Relaxed structures: amorphous SiO2/HfO2 with an oxide layer of 50% Ge and 50% Po

Each slab has the added oxide between SiO2 below and HfO2 above. Learned potentials melted, quenched and relaxed it. DFT then relaxed only its middle, for up to 12 steps.

A slab (Ge4Hf24O112Po4Si24), relaxed in r2SCAN:
168
Lattice="10.5 0 0 0 10.5 0 0 0 29" pbc="T T F"
O 7.79 6.24 5.061
O 4.939 6.402 5.113
O 10.41 6.859 5.051
O 6.233 4.165 5.286
O 9.533 4.225 5.392
O 2.525 7.428 5.436
O 0.733 9.463 5.423
O 2.498 0.951 5.601
Si 6.339 5.727 5.616
Si 9.263 5.832 5.644
O 10.414 1.648 5.708
O 7.831 2.153 5.683
O 5.089 1.95 5.845
Si 0.988 7.881 5.772
Si 1.001 0.464 6.049
Si 9.294 2.764 6.117
Si 6.422 2.822 6.154
Si 3.802 6.824 6.228
Si 3.625 1.691 6.513
O 2.949 3.075 7
O 6.349 5.993 7.223
O 4.55 7.909 7.193
O 3.467 5.588 7.261
O 9.305 6.053 7.268
O 0.857 7.606 7.374
O 1.061 4.887 7.611
O 0.977 0.293 7.655
O 3.947 0.714 7.746
O 9.174 3.035 7.741
O 6.599 3.22 7.741
O 7.126 8.416 7.698
Si 2.572 4.368 7.874
Si 5.906 7.375 7.928
Si 0.24 6.236 8.004
O 9.079 9.995 8.386
O 6.504 0.295 8.491
Si 7.905 3.385 8.718
Si 7.565 9.588 8.717
Si 0.02 10.4 8.876
Si 4.998 0.689 9.032
O 8.156 4.792 9.45
O 2.724 4.059 9.466
O 5.795 7.176 9.538
O 10.303 6.319 9.581
O 10.383 1.239 9.765
O 0.575 9.204 9.819
O 5.192 2.078 9.94
O 7.765 2.353 9.969
O 7.609 9.053 10.209
O 4.7 10.055 10.168
O 2.479 1.515 10.431
Si 9.036 5.707 10.446
Si 6.773 7.754 10.706
Si 2.498 3.135 10.782
Si 0.91 1.416 10.978
Si 6.496 2.16 10.974
O 7.925 6.716 11.092
O 0.931 2.985 11.427
Si 0.882 9.114 11.402
O 2.465 8.859 11.537
Si 5.428 10.001 11.642
O 6.545 0.689 11.698
O 9.636 5.056 11.802
O 5.91 8.448 11.879
O 0.597 0.172 11.985
O 3.401 3.559 12.028
O 6.611 3.293 12.145
O 0.104 8.04 12.305
O 1.748 5.438 12.814
O 4.443 10.263 12.898
Ge 3.171 9.087 13.11
Si 2.827 4.367 13.341
Hf 0.001 6.237 13.306
Po 8.275 3.663 13.459
O 3.489 7.528 13.691
O 4.196 4.974 13.967
O 8.405 5.601 14.028
O 2.127 9.998 14.201
O 2.261 3.36 14.529
O 6.075 7.272 14.541
Ge 4.523 6.519 14.764
O 9.951 7.604 14.848
Po 0.217 9.707 14.973
O 7.156 3.139 15.108
O 0.537 5.346 15.084
O 9.514 3.112 15.415
O 8.021 9.223 15.442
Hf 7.792 7.215 15.499
Hf 0.924 3.571 15.99
Po 4.996 3.291 16.128
O 5.511 5.282 16.137
O 0.725 0.915 16.23
O 3.562 6.883 16.213
O 1.285 8.636 16.255
Si 8.185 2.801 16.522
O 4.181 1.122 16.641
Po 3.569 9.765 16.607
O 8.361 1.206 16.674
Hf 0.492 6.752 16.72
O 9.072 6.191 16.843
Ge 7.916 10.056 16.983
O 1.437 5.051 17.344
O 6.797 7.097 17.323
O 6.652 3.118 17.418
O 6.328 9.934 17.602
O 9.01 3.607 17.809
Hf 4.807 6.5 17.799
O 9.229 9.283 17.829
O 1.65 2.664 17.858
O 4.09 3.883 17.86
Ge 1.058 0.996 17.977
O 4.317 8.538 18.172
O 2.244 10.187 18.254
Hf 7.838 5.511 18.371
O 0.692 7.438 18.632
O 5.94 5.348 19.009
O 10.258 1.211 19.124
Hf 2.42 4.405 19.069
O 3.13 6.368 19.148
O 5.648 1.355 19.454
Hf 5.79 9.939 19.531
Hf 5.716 3.294 19.62
O 8.707 6.595 19.619
Hf 2.383 8.307 19.683
Hf 9.456 8.419 19.659
Hf 9.577 2.954 19.755
O 7.718 3.839 20.075
O 0.603 4.129 20.085
O 7.651 9.444 20.168
O 3.981 3.968 20.291
O 0.69 9.287 20.285
O 3.977 9.467 20.318
O 2.364 2.86 21.866
O 5.862 2.859 21.866
O 9.363 2.86 21.867
O 2.361 8.11 21.867
O 5.864 8.11 21.869
O 9.363 8.11 21.869
O 2.364 0.135 22.062
O 5.866 0.134 22.061
O 9.363 0.134 22.066
O 2.367 5.385 22.059
O 5.863 5.385 22.062
O 9.364 5.383 22.066
Hf 0.615 4.271 22.35
Hf 4.114 4.271 22.351
Hf 7.612 4.271 22.351
Hf 0.614 9.52 22.354
Hf 4.114 9.522 22.351
Hf 7.613 9.521 22.355
Hf 2.365 1.607 23.449
Hf 5.865 1.606 23.449
Hf 2.365 6.855 23.449
Hf 9.364 1.606 23.451
Hf 5.863 6.856 23.451
Hf 9.365 6.855 23.452
O 0.615 2.897 23.82
O 4.114 2.899 23.822
O 7.61 2.898 23.821
O 0.614 8.146 23.824
O 4.11 8.149 23.821
O 7.613 8.148 23.827
O 0.615 0.458 23.876
O 4.115 0.459 23.876
O 7.613 0.458 23.88
O 0.617 5.706 23.875
O 4.115 5.708 23.878
O 7.612 5.709 23.875

A slab (Ge4Hf24O112Po4Si24), relaxed in r2SCAN:
168
Lattice="10.5 0 0 0 10.5 0 0 0 29" pbc="T T F"
O 8.519 3.264 5.136
O 7.074 5.351 5.065
O 4.987 6.878 5.225
O 9.658 9.838 5.256
O 0.181 1.954 5.404
O 0.359 4.674 5.416
O 10.15 7.222 5.427
O 5.812 2.971 5.503
O 3.707 4.437 5.539
O 2.232 6.563 5.495
O 7.643 7.976 5.505
Si 7.146 3.866 5.733
Si 6.57 6.749 5.715
Si 9.993 3.36 5.827
Si 3.713 6.039 5.887
Si 9.18 8.419 5.932
Si 0.732 6.16 5.996
Si 0.029 0.477 6.056
O 3.584 1.677 6.148
Si 4.358 3.107 6.237
O 1.559 10.446 6.264
Si 2.772 0.63 7.106
O 6.54 6.491 7.303
O 9.819 3.483 7.439
O 7.267 3.893 7.358
O 9.779 0.637 7.5
O 3.912 6.239 7.491
O 0.684 6.24 7.626
O 9.44 8.628 7.551
O 3.672 9.899 7.708
O 4.418 3.445 7.807
O 2.139 1.494 8.334
Si 8.556 4.02 8.313
Si 5.299 6.483 8.315
O 8.817 5.601 8.636
Si 9.726 9.904 8.576
Si 10.247 6.368 8.925
O 5.133 7.972 8.937
Si 3.876 8.986 9.098
Si 4.588 3.953 9.326
O 5.483 5.317 9.38
O 2.534 8.104 9.365
O 0.568 10.241 9.45
O 8.326 3.087 9.607
O 10.287 7.919 9.569
O 8.448 10.021 9.575
Si 1.284 1.172 9.669
O 0.274 2.392 9.882
O 3.212 4.316 10.117
O 0.863 5.968 10.075
O 5.438 2.937 10.283
Si 1.289 7.582 10.273
O 4.251 9.847 10.433
Si 9.418 2.604 10.703
O 2.012 1.011 11.109
Si 8.17 10.341 11.13
O 6.602 0.086 11.349
O 8.981 1.23 11.472
O 7.216 4.817 11.582
O 9.673 3.824 11.717
Si 3.096 4.665 11.729
O 1.393 8.309 11.697
Ge 5.91 3.702 11.803
Si 5.049 10.356 11.761
O 9.085 6.435 11.996
O 2.34 6.022 12.087
O 8.746 9.17 12.149
O 4.305 1.249 12.223
Si 2.778 1.735 12.326
O 4.609 4.736 12.344
Si 8.636 4.901 12.326
O 2.459 3.304 12.372
Si 9.095 7.763 12.917
O 6.432 2.616 13.04
O 5.051 9.409 13.084
Ge 1.714 7.358 13.189
O 10.484 7.733 13.739
O 2.169 1.193 13.779
O 8.551 4.56 13.915
Po 0.357 0.315 14.112
O 7.962 7.585 14.113
O 9.939 2.152 14.188
O 2.322 8.857 14.151
O 2.393 6.385 14.586
O 6.76 0.744 14.931
O 4.102 2.565 15.136
Po 6.13 2.652 15.083
Po 5.735 9.466 15.098
Ge 9.875 3.574 15.301
O 10.119 5.383 15.648
Po 8.25 6.177 15.622
Ge 2.657 7.796 15.579
O 0.99 0.328 15.95
O 4.24 10.495 15.992
Hf 2.806 1.338 16.081
O 0.821 3.097 16.292
O 8.381 3.307 16.269
O 4.245 7.986 16.333
O 1.37 7.984 16.703
O 8.545 7.667 16.919
O 6.375 9.668 17.334
O 5.991 2.631 17.547
O 2.968 2.396 17.778
O 2.67 10.339 18.002
Hf 7.795 3.478 18.196
Hf 1.113 3.589 18.215
O 2.734 4.881 18.196
O 6.264 5.011 18.182
Hf 4.524 9.171 18.215
O 9.748 4.52 18.254
O 9.809 9.735 18.255
Hf 1.177 8.878 18.406
Hf 4.503 3.667 18.508
Hf 7.857 8.842 18.454
O 3.105 7.855 18.932
O 8.565 1.967 19.052
O 5.909 7.922 19.067
O 0.919 1.982 19.377
O 0.712 7.171 19.438
O 8.249 7.154 19.571
Hf 9.757 0.619 19.77
Hf 2.854 1.021 19.75
Hf 9.733 5.834 19.776
Hf 2.596 6.151 19.755
Hf 6.408 6.162 19.788
O 4.196 2.505 19.996
O 4.313 10.112 20.019
O 4.494 5.216 20.102
O 1.038 4.734 20.192
O 7.95 4.667 20.173
O 8.136 9.907 20.188
O 1.116 10.045 20.219
O 2.747 0.717 21.858
O 6.252 0.713 21.858
O 9.75 0.716 21.861
O 2.747 5.967 21.86
O 6.252 5.964 21.855
O 9.753 5.965 21.855
O 6.25 3.436 22.048
O 2.75 3.438 22.054
O 9.751 3.436 22.056
O 2.749 8.689 22.057
O 6.251 8.685 22.051
O 9.749 8.688 22.051
Hf 1.001 4.553 22.343
Hf 4.5 4.552 22.339
Hf 8.001 4.551 22.337
Hf 0.998 9.803 22.343
Hf 4.501 9.801 22.34
Hf 8 9.803 22.342
Hf 2.75 1.965 23.443
Hf 6.25 1.966 23.441
Hf 9.749 1.965 23.447
Hf 2.749 7.215 23.445
Hf 6.251 7.214 23.441
Hf 9.749 7.214 23.441
O 1 0.671 23.818
O 4.5 0.669 23.812
O 8.001 0.67 23.817
O 0.998 5.92 23.818
O 4.502 5.918 23.813
O 8.001 5.92 23.811
O 1 3.113 23.871
O 4.501 3.111 23.866
O 7.996 3.113 23.868
O 0.997 8.363 23.869
O 4.501 8.36 23.867
O 7.999 8.362 23.868

A slab (Ge4Hf24O112Po4Si24), relaxed in r2SCAN:
168
Lattice="10.5 0 0 0 10.5 0 0 0 29" pbc="T T F"
O 1.726 0.815 5.095
O 8.563 4.352 5.149
O 8.873 7.211 5.229
O 9.904 9.843 5.217
O 4.494 1.259 5.294
O 7.326 1.817 5.419
O 9.898 2.016 5.454
O 2.766 3.223 5.477
O 5.592 3.574 5.701
Si 0.227 0.651 5.758
Si 2.967 1.622 5.788
Si 8.563 2.838 5.835
Si 8.208 5.837 5.805
O 6.58 5.995 5.758
Si 5.797 2.002 5.962
O 1.761 5.754 5.981
Si 9.53 8.482 6.044
Si 2.728 4.519 6.43
Si 5.654 4.928 6.566
O 0.451 7.987 6.598
O 4.114 5.325 6.692
Si 1.43 6.865 7.132
O 8.553 8.902 7.257
O 0.432 0.506 7.373
O 2.876 1.287 7.382
O 8.455 3.114 7.449
O 8.64 5.703 7.376
O 5.712 1.647 7.533
O 2.188 3.916 7.845
O 2.737 7.598 7.763
O 6.353 4.644 8.012
O 4.357 9.657 7.969
Si 7.969 4.474 8.223
Si 1.719 0.686 8.357
O 0.811 6.047 8.384
Si 5.34 0.36 8.486
Si 3.233 8.77 8.733
O 6.681 10.021 8.675
Si 8.082 9.222 8.755
Si 1.2 4.569 8.953
O 1.982 9.751 8.999
O 10.337 3.76 9.186
O 7.955 7.772 9.499
O 1.658 1.723 9.621
O 9.065 10.142 9.681
O 7.959 4.378 9.828
O 4.804 0.903 9.893
O 3.68 8.237 10.197
O 2.08 4.314 10.316
Si 2.226 2.751 10.764
Po 9.191 3.177 10.86
Si 7.52 7.564 11.04
O 5.939 7.463 11.118
O 3.707 2.492 11.333
Si 9.244 10.036 11.299
Si 4.394 0.866 11.492
Si 4.652 8.348 11.484
O 0.311 9.778 11.524
O 7.975 6.254 11.823
O 8.209 8.842 11.813
O 5.206 9.837 11.804
O 2.917 0.209 11.866
O 10.032 4.684 11.856
O 1.137 2.535 11.998
O 8.729 0.751 12.209
O 7.514 3.292 12.256
O 5.433 1.489 12.697
Si 9.209 5.788 12.718
Ge 1.531 10.147 12.706
O 4.038 7.68 12.822
Po 5.751 3.453 13.041
O 10.163 6.99 13.134
Si 1.282 2.405 13.624
O 1.726 8.723 13.599
Po 7.214 10.384 13.721
O 1.062 0.825 13.949
O 2.694 3.014 14.146
O 8.668 5.075 14.086
O 0.061 3.162 14.371
Si 3.996 7.748 14.446
Hf 0.776 7.426 14.685
O 7.646 8.633 14.693
O 6.34 3.004 14.882
O 2.734 6.779 14.945
O 5.338 7.011 15.028
O 8.522 0.805 15.102
Si 9.722 4.353 15.081
O 3.914 9.224 15.091
O 6.059 0.295 15.54
O 0.336 5.491 15.495
Po 2.618 4.578 15.673
O 0.031 8.601 16.024
Hf 6.664 7.825 16.236
O 8.888 3.745 16.31
Hf 7.021 1.921 16.446
Hf 9.688 10.315 16.482
O 3.072 1.419 16.635
O 4.317 4.735 16.739
Hf 4.353 10.431 16.66
O 8.257 9.07 17.331
O 7.602 6.43 17.39
O 1.843 3.917 17.516
O 5.168 8.556 17.451
O 8.567 1.171 17.592
O 0.683 0.475 17.713
O 5.643 1.185 17.84
O 6.92 3.343 18.018
O 2.549 6.675 18.049
O 2.983 9.594 18.14
Hf 2.119 2.03 18.19
Hf 8.619 4.508 18.181
Ge 3.689 8.031 18.538
O 9.998 5.973 18.56
Hf 8.753 7.689 18.633
Hf 3.709 4.862 18.675
O 3.864 2.822 18.932
O 9.728 3.13 19.053
Ge 9.005 1.558 19.264
O 4.754 6.758 19.259
Hf 5.812 2.552 19.478
O 10.456 8.252 19.472
Hf 1.139 6.491 19.631
Hf 1.173 9.948 19.603
O 5.34 4.57 19.847
O 9.97 0.394 20
O 2.252 1.062 20.009
O 7.733 5.054 19.994
Ge 6.291 6.156 20.004
O 7.322 7.709 19.983
O 7.461 1.434 20.087
O 2.248 4.882 20.079
O 2.45 8.129 20.105
O 1.017 2.866 21.777
O 6.266 2.866 21.783
O 1.015 6.368 21.778
O 6.264 6.369 21.783
O 1.014 9.866 21.778
O 6.263 9.867 21.784
O 3.545 2.867 21.977
O 8.794 2.868 21.98
O 3.543 6.367 21.977
O 8.792 6.37 21.981
O 3.542 9.867 21.978
O 8.791 9.868 21.981
Hf 2.431 1.118 22.261
Hf 7.681 1.118 22.269
Hf 2.432 4.615 22.262
Hf 7.682 4.618 22.267
Hf 2.43 8.117 22.262
Hf 7.678 8.119 22.27
Hf 5.017 2.866 23.367
Hf 10.269 2.867 23.365
Hf 5.015 6.366 23.367
Hf 10.268 6.368 23.365
Hf 5.014 9.867 23.368
Hf 10.267 9.867 23.365
O 1.062 1.118 23.733
O 6.311 1.117 23.74
O 1.063 4.615 23.733
O 6.312 4.617 23.738
O 1.063 8.118 23.736
O 6.31 8.117 23.742
O 3.87 1.118 23.79
O 9.122 1.118 23.794
O 3.871 4.617 23.791
O 9.124 4.62 23.793
O 3.87 8.117 23.789
O 9.123 8.119 23.794

A slab (Ge4Hf24O112Po4Si24), relaxed in r2SCAN:
168
Lattice="10.5 0 0 0 10.5 0 0 0 29" pbc="T T F"
O 9.453 1.031 5.298
O 2.692 1.472 5.311
O 0.976 9.902 5.29
O 3.265 4.152 5.533
O 9.105 8.671 5.497
O 3.424 9.337 5.483
O 4.354 6.725 5.556
O 8.498 3.562 5.68
Si 9.963 10.041 5.81
O 0.69 3.065 5.929
Si 2.359 10.477 5.905
O 5.934 4.643 5.968
O 8.193 6.123 6.024
Si 9.647 2.476 6.093
Si 2.338 2.895 6.061
Si 4.397 5.188 6.171
Si 4.208 8.184 6.303
Si 7.524 4.675 6.408
Si 8.807 7.499 6.63
O 5.645 8.907 6.582
O 9.979 10.101 7.432
O 2.252 0.192 7.537
O 10.143 7.243 7.493
O 2.799 2.696 7.617
O 9.347 2.107 7.656
O 3.961 5.355 7.74
O 3.351 7.867 7.657
O 7.769 8.031 7.737
O 7.481 0.161 7.784
Si 6.704 9.219 7.767
O 7.533 4.379 7.995
Si 9.003 0.622 8.213
Si 2.952 1.328 8.482
Si 3.072 6.487 8.492
O 1.5 6.109 8.625
O 4.458 0.77 8.746
Si 0.235 7.052 8.929
O 5.907 9.097 9.165
Si 7.223 4.232 9.631
O 9.535 6.412 9.736
O 0.739 8.346 9.746
O 9.103 0.559 9.815
O 5.966 5.236 9.881
Si 5.024 10.222 9.88
O 2.36 1.701 9.968
O 3.73 6.625 9.962
O 3.502 4.059 10.108
O 6.652 2.801 10.286
Si 4.49 5.304 10.506
O 8.488 4.486 10.57
O 3.763 9.522 10.595
O 5.964 0.429 11.003
Si 3.02 2.799 10.978
Si 9.255 5.875 11.233
Si 9.687 0.71 11.304
Si 0.545 8.504 11.356
Si 6.002 1.97 11.516
O 10.152 2.233 11.502
O 0.316 10.101 11.555
O 4.386 2.295 11.712
O 0.043 5.091 11.964
O 9.955 7.484 11.955
O 4.492 5.349 12.105
O 1.986 8.247 12.069
Si 3.301 9.2 12.104
O 7.906 6.143 12.169
O 2.078 3.142 12.266
O 8.593 0.462 12.482
Ge 0.358 3.462 12.473
O 3.081 0.17 12.797
O 4.338 8.345 12.969
O 6.413 2.074 13.104
Hf 4.04 6.475 13.597
Ge 7.653 7.079 13.569
O 7.714 8.794 13.615
Si 8.606 10.093 13.84
Po 4.039 1.309 14.126
O 6.031 6.805 14.099
O 10.357 3.591 14.169
O 10.113 9.712 14.295
O 2.226 5.757 14.663
Po 10.485 5.693 14.819
O 2.259 8.918 14.764
O 4.7 4.998 14.944
O 8.255 6.259 15.046
O 7.929 0.472 15.058
Po 7.585 2.434 15.101
O 4.815 10.24 15.193
O 2.29 1.047 15.303
O 4.144 7.222 15.672
Ge 3.777 8.918 15.715
O 5.739 2.603 15.871
O 2.688 3.451 15.898
Po 0.785 9.571 15.95
Ge 3.282 5.087 16.035
Hf 6.123 6.292 16.113
O 0.311 7.606 16.148
Si 2.244 2.084 16.567
O 10.386 5.159 16.736
O 6.04 7.982 17.052
O 0.787 1.948 17.214
O 7.939 2.334 17.214
O 2.961 9.146 17.25
O 4.75 5.114 17.359
O 7.269 5.053 17.496
O 2.423 5.635 17.551
O 3.327 1.661 17.68
Hf 5.949 3.421 17.82
Hf 0.697 6.669 17.945
O 8.24 8.671 18.07
O 0.736 8.681 18.511
O 5.958 1.545 18.641
Hf 6.272 8.502 18.914
Hf 7.996 1.623 19.127
O 9.761 0.486 19.204
Hf 0.628 2.041 19.179
Hf 8.385 5.137 19.215
Hf 3.621 5.421 19.246
O 4.481 7.251 19.234
Hf 2.913 8.782 19.224
O 9.582 3.265 19.254
O 4.519 3.552 19.327
O 9.757 6.585 19.269
O 4.652 9.893 19.316
Hf 4.106 1.408 19.442
Hf 9.421 8.98 19.45
O 7.147 3.506 19.721
O 2.021 6.827 19.723
O 2.127 0.183 19.777
O 1.935 3.381 19.805
O 7.147 6.823 19.793
O 7.349 10.235 19.832
O 3.252 1.68 21.402
O 8.503 1.68 21.403
O 3.252 5.174 21.4
O 8.501 5.176 21.404
O 3.25 8.679 21.397
O 8.499 8.678 21.402
O 0.724 1.683 21.598
O 5.974 1.675 21.591
O 0.722 5.178 21.596
O 5.973 5.172 21.596
O 0.722 8.679 21.598
O 5.972 8.674 21.594
Hf 1.841 3.431 21.886
Hf 7.091 3.424 21.884
Hf 1.836 6.928 21.881
Hf 7.087 6.924 21.885
Hf 1.838 10.43 21.884
Hf 7.089 10.425 21.884
Hf 4.506 1.674 22.985
Hf 9.755 1.679 22.989
Hf 4.503 5.172 22.985
Hf 9.754 5.176 22.988
Hf 4.5 8.673 22.983
Hf 9.751 8.677 22.988
O 0.403 3.43 23.414
O 3.211 3.428 23.361
O 5.653 3.421 23.41
O 8.46 3.428 23.361
O 0.399 6.926 23.41
O 3.206 6.929 23.353
O 5.647 6.922 23.409
O 8.456 6.931 23.36
O 0.399 10.429 23.409
O 3.208 10.425 23.357
O 5.65 10.424 23.407
O 8.457 10.428 23.36

A slab (Ge4Hf24O112Po4Si24), relaxed in r2SCAN:
168
Lattice="10.5 0 0 0 10.5 0 0 0 29" pbc="T T F"
O 9.097 1.572 5.038
O 8.231 4.339 5.127
O 7.171 6.848 5.128
O 8.261 9.441 5.184
O 0.413 10.182 5.427
Si 9.341 0.075 5.689
Si 8.939 3.014 5.83
O 5.529 4.785 5.799
Si 7.1 5.345 5.809
Si 7.196 8.347 5.816
O 5.653 8.899 5.834
O 3.192 10.084 5.779
O 5.599 0.946 6.012
O 10.487 3.394 6.341
O 2.897 3.779 6.251
Si 4.717 10.113 6.399
Si 1.708 10.411 6.411
O 1.726 1.472 6.85
O 7.702 2.66 6.854
Si 1.526 3.075 6.915
Si 4.393 4.19 6.857
Si 6.295 1.896 7.151
O 9.164 0.213 7.307
O 7.702 8.119 7.345
O 7.541 5.536 7.368
O 5.116 2.912 7.553
O 1.435 9.415 7.667
O 4.487 10.1 8.008
O 4.138 5.215 8.09
O 6.744 0.899 8.342
Si 7.386 6.855 8.312
O 1.603 3.578 8.448
Si 8.28 0.438 8.627
O 5.848 6.997 8.811
Si 2.689 4.798 8.945
O 1.864 6.17 9.156
Si 1.636 10.092 9.177
O 2.692 0.887 9.268
O 8.845 1.723 9.436
Si 3.921 10.284 9.485
O 8.255 6.535 9.647
O 8.411 9.634 9.598
O 0.047 7.933 9.916
O 2.781 9.143 9.865
O 0.344 10.418 10.062
O 8.143 4.036 10.449
O 3.126 4.258 10.398
Si 0.93 6.664 10.387
Si 5.643 6.96 10.441
Si 9.759 9.253 10.458
O 5.157 10.416 10.499
O 4.101 7.334 10.612
O 10.405 5.451 10.706
Si 8.33 2.471 10.761
Si 8.781 5.482 10.789
O 5.71 5.432 11.102
O 6.923 1.8 11.307
O 4.216 2.055 11.321
O 6.565 7.883 11.39
Si 5.467 1.096 11.59
Si 3.151 3.206 11.602
O 1.784 7.057 11.726
O 9.5 2.299 11.838
O 1.699 2.685 12.018
Si 3.316 7.554 12.001
O 9.424 9.199 12.027
O 8.441 5.901 12.312
Si 5.085 5.287 12.582
O 3.426 9.017 12.653
Si 0.275 2.475 12.796
O 3.97 4.048 12.778
Po 7.367 9.256 12.822
O 4.092 6.508 13.01
O 5.524 0.433 13.063
O 10.449 3.886 13.589
O 6.178 5.031 13.729
O 0.256 1.186 13.754
O 2.934 0.498 14.156
Hf 7.989 5.925 14.205
O 8.168 7.924 14.235
Ge 4.224 9.631 14.227
Po 1.14 9.947 14.346
O 5.672 8.543 14.379
O 7.559 10.408 14.782
O 2.136 3.107 14.974
Ge 0.659 4.428 15.075
O 2.926 8.572 15.121
Po 3.786 4.358 15.158
O 1.931 5.653 15.241
O 4.721 2.424 15.251
O 9.629 5.591 15.396
O 7.916 2.866 15.546
Hf 6.407 1.344 15.713
O 4.72 0.027 15.83
O 6.918 6.504 15.967
Hf 7.152 8.81 16.016
O 1.36 0.208 16.179
Hf 3.013 1.409 16.21
O 0.485 7.873 16.329
O 0.177 3.586 16.575
O 4.08 6.254 16.645
Hf 2.345 7.411 16.616
Ge 8.949 3.297 16.843
O 3.433 3.57 17.114
Ge 5.685 6.488 17.218
O 7.173 10.478 17.25
Hf 9.841 6.582 17.326
O 8.602 8.229 17.339
O 6.238 2.178 17.557
O 8.619 4.756 17.773
O 6.034 8.121 17.773
O 1.514 1.902 17.919
O 1.205 5.872 17.968
O 9.017 2.081 18.131
O 2.99 8.665 18.085
O 5.882 5.02 18.192
O 3.932 1.082 18.302
Hf 1.735 3.894 18.45
Hf 4.867 3.231 18.619
Hf 7.345 1.082 18.972
Hf 0.141 1.279 19.183
O 8.994 6.718 19.296
Hf 7.744 8.475 19.263
Po 3.414 10.008 19.445
O 8.972 10.331 19.376
Hf 7.582 5.171 19.495
O 3.269 3.641 19.614
O 1.364 10.264 19.793
O 0.488 3.155 19.866
O 6.583 3.164 19.855
O 6.558 6.801 19.929
O 6.361 10.059 19.85
O 2.472 1.452 21.525
O 7.724 1.459 21.531
O 7.724 4.95 21.531
O 2.474 4.956 21.526
O 2.473 8.454 21.53
O 7.723 8.454 21.53
O 5.196 1.455 21.72
O 10.445 1.453 21.72
O 5.196 4.953 21.724
O 10.446 4.955 21.722
O 5.197 8.453 21.725
O 10.445 8.454 21.724
Hf 1.06 3.204 22.006
Hf 6.313 3.204 22.017
Hf 1.061 6.705 22.012
Hf 6.31 6.703 22.014
Hf 1.061 10.204 22.01
Hf 6.311 10.205 22.012
Hf 3.724 1.452 23.11
Hf 8.976 1.454 23.115
Hf 3.724 4.952 23.113
Hf 8.976 4.953 23.115
Hf 3.725 8.452 23.114
Hf 8.975 8.453 23.114
O 2.43 3.205 23.48
O 4.871 3.201 23.539
O 7.681 3.207 23.494
O 10.124 3.203 23.535
O 2.43 6.704 23.487
O 4.872 6.702 23.538
O 7.681 6.705 23.487
O 10.123 6.704 23.538
O 2.43 10.208 23.485
O 4.871 10.203 23.536
O 7.681 10.207 23.485
O 10.123 10.204 23.538
